Relaxed structures from a DFT study of Bi on As's site at the Ga core of the 90° Shockley partial in GaAs (F-43m)

They can include metastable forms and reference structures, such as a clean host or a free molecule. Learned potentials proposed many of the starting structures, and made any amorphous part.

The defect in the dipole's cell (As287BiGa288, charge +2), relaxed in r2SCAN:
576
Lattice="19.6274 -19.6999 0.0151 21.968 19.6999 -0.0305 0 0 16.0337" pbc="T T T"
Ga 17.997 -12.706 0.007
As 10.989 -10.28 0.032
As 17.968 -10.248 0.008
Ga 20.286 -9.43 0.006
As 20.324 -6.973 0.01
As 27.201 -6.991 0.001
Ga 22.641 -6.151 0.006
Ga 29.504 -6.199 0.022
Ga 8.592 -6.149 0.018
Ga 15.708 -6.143 0.006
As 15.856 -3.684 0.015
As 22.765 -3.693 0.006
As 29.559 -3.744 0.014
Ga 3.778 -2.876 0.02
Ga 18.211 -2.866 0.013
Ga 25.084 -2.865 -0.003
As 3.481 -0.412 0.032
As 18.532 -0.42 0.008
As 35.445 2.824 -0.001
As 7.648 2.947 -0.006
As 21.148 2.871 0.003
As 14.383 3.012 0.022
Ga 23.479 3.706 -0.002
Ga 37.753 3.712 -0.019
Ga 9.892 3.833 -0.008
Ga 16.667 3.764 0.018
As 30.602 6.095 0.03
As 16.721 6.195 0.017
As 23.585 6.16 0
Ga 32.942 6.936 0.002
Ga 12.157 7.011 -0.002
Ga 19.017 6.997 0.005
Ga 25.914 6.969 0.002
As 12.139 9.432 -0.004
As 19.027 9.442 0.006
As 25.947 9.432 -0.003
Ga 14.438 10.218 0.034
Ga 28.273 10.244 0.007
Ga 21.324 10.265 -0.005
As 21.28 12.72 -0.012
As 28.243 12.714 -0.006
Ga 16.689 13.468 -0.009
Ga 23.581 13.54 -0.015
As 23.45 15.997 -0.022
Ga 18.843 16.799 -0.026
As 8.506 -3.681 0.057
Ga 7.927 0.509 0.07
Ga 30.586 3.611 0.085
As 14.405 12.652 0.072
Ga 31.868 -3.017 0.215
Ga 13.906 0.632 0.3
As 32.425 -0.628 0.721
Ga 11.684 0.619 1.401
As 34.719 -0.618 1.734
As 12.259 -3.588 1.879
Ga 24.328 0.424 1.937
As 10.99 2.941 1.939
As 16.982 -16.814 2.002
Ga 19.283 -15.98 2.005
As 19.169 -13.53 2.005
As 26.045 -13.485 1.99
Ga 14.47 -12.747 2.013
Ga 21.47 -12.706 2.005
As 14.468 -10.264 2.012
As 21.438 -10.255 2.006
As 28.306 -10.241 1.996
Ga 30.617 -9.496 2.01
Ga 9.818 -9.408 2.029
Ga 16.801 -9.433 2.016
Ga 23.739 -9.43 2.005
As 30.605 -7.073 2.013
As 16.842 -6.964 2.024
As 23.769 -6.98 2.007
As 9.832 -6.912 2.017
Ga 19.18 -6.151 2.017
Ga 26.073 -6.174 2.003
Ga 12.182 -6.074 1.955
As 5.02 -3.67 2.019
As 19.315 -3.691 2.028
As 26.166 -3.719 2.001
Ga 35.099 -3.036 2.004
Ga 21.651 -2.859 2.01
Ga 28.469 -2.934 2.015
Ga 14.704 -2.811 1.992
As 28.787 -0.478 1.951
As 21.972 -0.411 1.99
Ga 4.646 0.436 2.039
Ga 17.516 0.419 2.043
Ga 39.274 0.434 1.952
As 4.237 2.88 1.988
As 17.732 2.873 2.019
As 24.64 2.87 1.991
Ga 34.155 3.565 2.006
Ga 20.035 3.703 2.012
Ga 27.012 3.665 1.999
Ga 6.478 3.784 1.979
Ga 13.232 3.842 1.994
As 27.09 6.134 2
As 34.104 6.062 1.995
As 20.136 6.156 2.009
As 13.282 6.254 2.017
Ga 29.437 6.934 2.039
Ga 8.701 7.036 1.964
Ga 15.588 6.996 2.021
Ga 22.443 6.987 2.006
As 15.586 9.428 2.032
As 22.475 9.445 2.001
As 29.463 9.423 2.012
Ga 17.877 10.245 2.011
Ga 24.789 10.268 2
As 17.832 12.69 2.007
As 24.76 12.731 1.992
Ga 20.115 13.524 1.993
Ga 27.076 13.564 1.999
As 19.993 15.977 1.979
Ga 22.268 16.817 1.976
As 21.967 19.277 1.953
Ga 32.89 -6.298 2.118
Ga 7.344 -2.803 2.074
As 15.225 -0.399 2.078
As 31.709 2.766 2.137
As 32.849 -3.869 2.24
As 7.035 -0.337 2.164
Ga 31.031 0.393 2.454
As 11.788 -0.375 3.685
Ga 11.191 -2.764 3.928
As 38.071 -0.43 3.893
Ga 27.643 0.402 3.906
Ga 35.688 0.412 3.868
Ga 9.858 3.83 3.946
As 20.435 -16.82 4.006
Ga 22.72 -15.984 4.008
As 15.676 -13.542 4.011
As 22.614 -13.537 4.007
Ga 17.996 -12.715 4.008
Ga 24.899 -12.703 4.005
As 10.984 -10.273 4.024
As 17.972 -10.257 4.013
As 24.862 -10.264 4.009
Ga 27.156 -9.466 4.003
Ga 13.305 -9.395 4.008
Ga 20.289 -9.436 4.011
As 20.328 -6.981 4.015
As 27.157 -7.037 4.01
As 13.327 -6.905 3.995
Ga 29.466 -6.329 4.016
Ga 22.642 -6.155 4.011
Ga 15.683 -6.113 4.027
Ga 8.671 -6.017 4.022
As 29.458 -3.917 4.004
As 36.227 -3.768 4.028
As 22.765 -3.7 4.01
As 15.784 -3.645 4.043
As 8.702 -3.502 4.02
Ga 3.769 -2.882 4.004
Ga 25.078 -2.879 4.004
Ga 18.169 -2.849 4.028
As 3.433 -0.424 3.978
As 25.343 -0.426 3.979
Ga 1.115 0.427 3.97
Ga 20.88 0.422 4.03
As 28.15 2.824 4.026
As 14.302 2.876 3.973
As 21.163 2.871 4.011
As 35.418 2.852 3.99
As 7.581 3.01 3.983
Ga 16.598 3.693 4.014
Ga 23.494 3.701 4
Ga 37.751 3.701 3.969
As 16.69 6.144 4.02
As 23.6 6.162 4.003
As 9.851 6.253 3.951
Ga 32.941 6.933 4.005
Ga 12.144 7.033 4.015
Ga 18.99 6.965 4.011
Ga 25.929 6.983 4.002
As 19.014 9.415 4.009
As 12.132 9.455 4.016
As 25.97 9.453 3.999
Ga 14.442 10.202 4.043
Ga 21.311 10.249 4.005
Ga 28.3 10.291 4.007
As 21.269 12.704 3.997
As 28.305 12.779 3.994
Ga 16.687 13.483 4.018
Ga 23.567 13.529 3.991
As 23.444 15.984 3.976
Ga 18.837 16.818 3.972
As 18.529 -0.406 4.088
Ga 14.083 0.405 4.071
Ga 30.571 3.605 4.131
As 30.597 6.091 4.071
As 14.421 12.627 4.081
Ga 31.666 -3.043 4.245
Ga 8.076 0.622 4.25
As 31.151 -0.641 4.772
Ga 10.305 0.615 5.321
As 28.849 -0.625 5.765
As 34.777 -0.482 5.919
Ga 39.23 0.422 5.908
As 10.951 2.931 5.91
As 21.949 19.281 5.928
As 16.954 -16.823 6.007
Ga 19.261 -15.99 6.007
As 19.156 -13.536 6.016
As 26.041 -13.487 6.018
Ga 14.507 -12.703 6.016
Ga 21.46 -12.713 6.011
As 21.428 -10.262 6.018
As 14.486 -10.234 6.009
As 28.308 -10.246 6.005
Ga 30.611 -9.473 6.034
Ga 9.818 -9.411 6.024
Ga 16.816 -9.423 6.016
Ga 23.73 -9.44 6.014
As 16.855 -6.963 6.016
As 23.755 -6.993 6.019
As 30.603 -7.048 6.042
As 9.829 -6.916 6.02
Ga 19.189 -6.151 6.019
Ga 26.06 -6.204 6.019
Ga 12.172 -6.06 6.016
As 26.127 -3.759 6.018
As 4.985 -3.705 5.997
As 19.324 -3.696 6.016
As 12.229 -3.568 6.021
Ga 28.425 -3.028 5.99
Ga 21.658 -2.864 6.015
Ga 35.074 -2.944 6.016
Ga 7.292 -2.823 5.966
As 6.729 -0.406 6.018
As 21.981 -0.418 6.031
Ga 4.452 0.426 6.01
Ga 24.303 0.435 6.005
As 4.228 2.886 5.997
As 17.707 2.867 6.021
As 24.622 2.879 6.013
Ga 13.243 3.726 5.978
Ga 20.026 3.69 6.012
Ga 26.978 3.693 6.003
Ga 34.237 3.682 6.031
Ga 6.482 3.78 5.994
As 20.128 6.147 6.014
As 34.158 6.141 6.003
As 13.264 6.17 5.998
As 27.078 6.154 6.013
Ga 8.704 7.024 5.964
Ga 15.563 6.966 6.023
Ga 22.439 6.973 6.007
Ga 29.422 6.962 6.046
As 15.576 9.405 6.042
As 22.469 9.431 6.006
As 29.457 9.44 6.018
Ga 17.87 10.221 6.013
Ga 24.783 10.249 6.002
As 17.835 12.665 6.009
As 24.745 12.71 5.993
Ga 20.111 13.525 5.997
Ga 27.058 13.537 5.987
As 19.986 15.982 5.979
Ga 22.26 16.821 5.969
Ga 32.899 -6.287 6.095
Ga 14.646 -2.787 6.069
Ga 17.343 0.424 6.086
As 31.91 2.819 6.149
As 32.864 -3.856 6.174
As 14.951 -0.339 6.213
Ga 32.551 0.439 6.456
As 10.172 -0.381 7.635
Ga 10.806 -2.772 7.919
As 25.505 -0.425 7.944
Ga 27.898 0.414 7.9
Ga 35.928 0.388 7.876
Ga 9.872 3.813 7.901
As 20.42 -16.82 8.013
Ga 22.703 -15.977 8
As 15.678 -13.532 8.023
As 22.616 -13.527 8.015
Ga 17.996 -12.706 8.023
Ga 24.898 -12.675 8.011
As 10.989 -10.278 8.022
As 17.967 -10.247 8.025
As 24.878 -10.235 8.02
Ga 13.313 -9.418 8.017
Ga 20.286 -9.43 8.023
Ga 27.183 -9.44 8.015
As 20.324 -6.973 8.027
As 27.202 -6.994 8.024
As 13.352 -6.937 8.001
Ga 22.641 -6.151 8.024
Ga 29.504 -6.2 8.04
Ga 8.587 -6.145 8.018
Ga 15.706 -6.141 8.024
As 36.222 -3.795 8.002
As 8.493 -3.679 7.961
As 15.849 -3.683 8.016
As 22.765 -3.693 8.024
As 29.56 -3.745 8.032
Ga 3.753 -2.89 7.993
Ga 18.204 -2.866 8.025
Ga 25.084 -2.865 8.016
As 3.378 -0.433 8.014
As 18.52 -0.42 8.046
As 38.224 -0.437 7.954
Ga 1.052 0.421 7.999
Ga 20.849 0.423 8.017
Ga 7.889 0.455 7.954
As 35.445 2.822 8.016
As 7.634 2.913 7.967
As 21.144 2.869 8.022
As 28.186 2.851 7.984
As 14.371 3.003 8.014
Ga 23.477 3.704 8.016
Ga 37.752 3.711 7.998
Ga 16.658 3.756 8.023
As 30.603 6.095 8.043
As 9.845 6.232 7.96
As 16.714 6.188 8.028
As 23.583 6.158 8.017
Ga 32.942 6.937 8.007
Ga 12.147 6.998 7.993
Ga 19.01 6.991 8.019
Ga 25.913 6.967 8.018
As 12.136 9.422 8.007
As 19.021 9.435 8.021
As 25.945 9.428 8.012
Ga 14.434 10.212 8.045
Ga 28.271 10.242 8.023
Ga 21.317 10.257 8.009
As 21.27 12.711 8.003
As 28.239 12.709 7.998
Ga 16.687 13.465 8.007
Ga 23.57 13.528 7.996
As 23.43 15.984 7.974
Ga 18.842 16.798 7.99
Ga 30.587 3.611 8.1
As 14.403 12.648 8.087
Ga 31.87 -3.017 8.233
Ga 13.921 0.619 8.289
As 32.429 -0.628 8.739
Ga 11.643 0.679 9.243
As 34.722 -0.62 9.752
As 12.275 -3.543 9.866
Ga 7.221 -2.845 9.91
As 11.001 2.971 9.874
Ga 6.483 3.762 9.938
As 16.978 -16.816 10.021
Ga 19.277 -15.979 10.021
As 19.165 -13.529 10.024
As 26.046 -13.503 10.004
Ga 14.469 -12.747 10.029
Ga 21.466 -12.705 10.018
As 14.466 -10.264 10.025
As 21.437 -10.254 10.023
As 28.31 -10.266 10.016
Ga 30.616 -9.505 10.022
Ga 9.826 -9.434 10.024
Ga 16.799 -9.433 10.032
Ga 23.738 -9.43 10.024
As 30.604 -7.081 10.029
As 9.841 -6.951 10
As 16.841 -6.964 10.041
As 23.769 -6.981 10.026
Ga 19.179 -6.152 10.034
Ga 26.073 -6.175 10.023
Ga 12.178 -6.049 9.976
As 4.94 -3.71 10.003
As 19.31 -3.692 10.042
As 26.166 -3.72 10.019
Ga 35.101 -3.038 10.023
Ga 21.647 -2.859 10.026
Ga 28.469 -2.934 10.032
Ga 14.71 -2.817 9.996
As 28.789 -0.478 9.967
As 6.846 -0.395 9.973
As 21.971 -0.412 10.011
Ga 24.327 0.423 9.955
Ga 39.263 0.431 9.98
Ga 4.486 0.453 9.993
As 4.221 2.899 9.995
As 17.718 2.874 10.033
As 24.638 2.868 10.008
Ga 34.154 3.567 10.021
Ga 20.027 3.699 10.029
Ga 27.011 3.662 10.015
Ga 13.247 3.856 9.984
As 27.088 6.13 10.016
As 34.102 6.066 10.007
As 20.129 6.152 10.024
As 13.28 6.263 10.021
Ga 8.709 7.004 9.971
Ga 15.59 6.999 10.032
Ga 22.437 6.979 10.021
As 15.585 9.429 10.046
As 22.465 9.436 10.017
As 29.462 9.415 10.026
Ga 17.876 10.245 10.027
Ga 24.778 10.252 10.014
As 17.83 12.689 10.023
As 24.744 12.712 10.005
Ga 20.114 13.522 10.01
Ga 27.061 13.527 10.003
As 19.995 15.975 9.996
Ga 22.271 16.815 9.987
As 21.953 19.273 9.987
Ga 32.889 -6.302 10.134
As 15.171 -0.394 10.117
Ga 17.481 0.424 10.077
Ga 29.436 6.929 10.054
As 31.709 2.767 10.153
As 32.85 -3.872 10.257
Ga 31.033 0.393 10.47
As 11.617 -0.265 11.697
As 38.069 -0.432 11.922
Ga 27.645 0.402 11.921
Ga 35.685 0.413 11.89
Ga 9.93 3.758 11.912
As 20.434 -16.82 12.024
Ga 22.713 -15.971 12.022
As 15.674 -13.543 12.028
As 22.612 -13.529 12.025
Ga 17.994 -12.715 12.027
Ga 24.901 -12.712 12.018
As 10.982 -10.278 12.039
As 17.969 -10.258 12.03
As 24.865 -10.271 12.025
Ga 27.161 -9.476 12.019
Ga 13.302 -9.399 12.021
Ga 20.287 -9.438 12.028
As 20.327 -6.982 12.031
As 27.158 -7.046 12.026
As 13.329 -6.904 12.003
Ga 29.466 -6.334 12.031
Ga 8.668 -6.207 12.034
Ga 22.64 -6.154 12.028
Ga 15.686 -6.111 12.044
As 29.457 -3.921 12.02
As 36.23 -3.77 12.046
As 22.762 -3.7 12.025
Bi 8.727 -3.496 12.026
Ga 3.768 -2.882 12.024
Ga 18.169 -2.85 12.044
Ga 25.076 -2.878 12.019
Ga 11.355 -2.693 11.96
As 3.436 -0.421 12.013
As 25.346 -0.426 11.995
Ga 1.108 0.426 12.003
Ga 20.87 0.42 12.047
Ga 7.493 0.629 12.027
As 28.15 2.823 12.042
As 14.294 2.915 11.989
As 21.155 2.868 12.028
As 35.415 2.854 12.008
As 7.604 3.016 11.992
Ga 16.607 3.705 12.032
Ga 23.488 3.695 12.017
Ga 37.75 3.7 11.988
As 9.85 6.197 11.973
As 16.691 6.154 12.036
As 23.591 6.153 12.02
Ga 32.941 6.931 12.021
Ga 12.14 7.018 12.024
Ga 18.993 6.969 12.028
Ga 25.92 6.966 12.018
As 12.125 9.442 12.031
As 19.015 9.418 12.026
As 25.953 9.431 12.015
Ga 21.312 10.25 12.022
Ga 28.28 10.253 12.023
As 21.27 12.705 12.014
As 28.274 12.729 12.008
Ga 16.686 13.48 12.035
Ga 23.569 13.526 12.008
As 23.444 15.984 11.995
Ga 18.843 16.816 11.992
As 15.786 -3.642 12.058
As 18.515 -0.406 12.107
Ga 14.017 0.464 12.086
Ga 30.57 3.604 12.148
As 30.596 6.089 12.087
Ga 14.439 10.194 12.058
As 14.419 12.622 12.097
Ga 31.666 -3.045 12.261
As 31.151 -0.642 12.787
As 28.849 -0.626 13.781
Ga 10.918 0.659 13.796
As 34.772 -0.483 13.938
Ga 39.239 0.423 13.935
As 16.958 -16.823 14.026
Ga 19.266 -15.99 14.028
As 19.157 -13.537 14.034
As 26.05 -13.495 14.031
Ga 14.506 -12.705 14.032
Ga 21.46 -12.714 14.034
As 21.428 -10.262 14.035
As 28.313 -10.261 14.02
As 14.484 -10.237 14.022
Ga 16.814 -9.425 14.032
Ga 23.73 -9.441 14.028
As 16.856 -6.965 14.032
As 23.755 -6.994 14.033
Ga 19.19 -6.152 14.035
Ga 26.059 -6.204 14.031
Ga 12.18 -6.08 14.026
As 26.126 -3.759 14.032
As 4.952 -3.708 14.045
As 19.322 -3.697 14.034
Ga 28.424 -3.029 14.005
Ga 21.657 -2.865 14.031
Ga 35.074 -2.945 14.032
As 21.985 -0.419 14.04
Ga 24.305 0.435 14.019
Ga 4.487 0.455 14.027
As 4.232 2.902 14.012
As 17.703 2.872 14.042
As 24.621 2.878 14.029
As 10.988 3.04 13.987
Ga 20.025 3.692 14.03
Ga 26.978 3.69 14.02
Ga 6.492 3.772 14.047
Ga 13.314 3.788 14.022
As 20.128 6.149 14.032
As 27.076 6.15 14.031
As 34.155 6.145 14.025
As 13.277 6.214 14.024
Ga 8.716 7.005 13.988
Ga 15.583 6.985 14.045
Ga 22.44 6.974 14.024
As 22.469 9.433 14.024
As 29.456 9.432 14.037
Ga 17.878 10.23 14.031
Ga 24.783 10.249 14.02
As 17.84 12.672 14.027
As 24.749 12.712 14.012
Ga 20.117 13.53 14.016
Ga 27.067 13.526 14.013
As 19.998 15.987 14
Ga 22.277 16.824 13.999
As 21.967 19.284 13.968
Ga 30.613 -9.478 14.052
Ga 9.827 -9.442 14.061
As 30.602 -7.052 14.059
As 9.84 -6.96 14.064
Ga 32.898 -6.29 14.112
As 12.283 -3.576 14.053
Ga 7.231 -2.83 14.145
Ga 14.679 -2.78 14.101
As 6.838 -0.378 14.103
Ga 17.322 0.431 14.099
Ga 34.234 3.684 14.051
Ga 29.42 6.956 14.066
As 15.583 9.419 14.061
As 32.863 -3.858 14.19
As 14.909 -0.318 14.221
As 31.908 2.82 14.167
Ga 32.547 0.439 14.474
As 10.197 -0.439 15.819
Ga 27.898 0.413 15.916
Ga 35.925 0.389 15.892
As 20.433 -16.82 16.03
Ga 22.716 -15.981 16.04
As 15.678 -13.531 16.04
As 22.621 -13.53 16.034
Ga 24.902 -12.675 16.031
As 24.88 -10.235 16.03
Ga 13.316 -9.427 16.034
Ga 27.183 -9.436 16.024
As 13.358 -6.95 16.014
As 36.223 -3.793 16.019
Ga 10.845 -2.853 15.959
As 25.505 -0.424 15.959
As 38.221 -0.437 15.971
Ga 1.117 0.425 16.021
Ga 20.857 0.424 16.023
As 28.186 2.851 16.001
As 9.854 6.247 15.999
